Relaxed point defects in Sn2KBrI4 (Cmcm)

Each is one defect in a periodic cell, named by the atoms that it adds and removes. Nearby atoms may have rearranged, and its site needn't be the most stable one. Unless it was free, the lattice is the bulk crystal's, which may come from another functional.

One Sn vacancy (Br8I32K8Sn15), relaxed in r2SCAN:
63
Lattice="-12.6848 0 0 -12.6848 14.6009 0 -12.6848 0 -15.9974" pbc="T T T"
I -22.204 2.375 -15.38
I -15.85 2.375 -15.38
Sn -19.027 2.253 -15.228
Sn -28.482 9.361 -15.227
I -25.37 9.447 -15.21
Sn -22.257 9.361 -15.227
I -31.712 9.653 -15.242
I -28.569 6.448 -14.154
I -22.17 6.448 -14.154
I -31.712 13.816 -14.105
I -25.37 13.825 -14.011
K -22.239 3.548 -12.056
K -15.816 3.548 -12.056
K -31.712 10.975 -11.985
K -25.37 10.987 -12.033
Br -19.027 2.907 -11.84
Br -28.551 10.1 -11.839
Br -22.188 10.1 -11.839
Br -12.685 3.069 -11.599
I -22.207 6.458 -9.867
I -15.847 6.458 -9.867
I -31.712 13.821 -9.873
I -25.37 13.841 -9.893
Sn -19.027 2.093 -9.065
Sn -22.201 9.304 -9.078
Sn -15.854 9.304 -9.078
Sn -12.685 2.106 -9.014
I -15.865 2.278 -8.758
I -9.505 2.278 -8.758
I -25.37 9.533 -8.827
I -19.027 9.542 -8.802
I -19.027 5.098 -7.175
I -28.541 12.375 -7.188
I -22.198 12.375 -7.188
I -12.685 5.101 -7.122
Sn -22.203 5.259 -6.914
Sn -15.851 5.259 -6.914
Sn -25.37 12.583 -6.944
Sn -19.027 12.604 -6.928
I -6.342 0.807 -6.088
I -22.188 8.1 -6.098
I -15.867 8.1 -6.098
I -12.685 0.721 -6.016
Br -25.37 11.65 -4.289
Br -15.858 4.436 -4.127
Br -9.512 4.436 -4.127
Br -19.027 11.83 -4.14
K -12.685 3.571 -3.967
K -19.027 3.658 -4.011
K -22.204 10.979 -3.983
K -15.851 10.979 -3.983
I -6.342 0.857 -1.869
I -15.924 8.179 -1.885
I -9.446 8.179 -1.885
I -12.685 0.844 -1.831
I -12.685 5.193 -0.872
I -6.342 5.039 -0.796
Sn -15.751 5.06 -0.79
Sn -9.619 5.06 -0.79
Sn -19.027 12.559 -0.754
I -22.189 12.353 -0.728
I -15.866 12.353 -0.728
Sn -12.685 12.882 -0.68
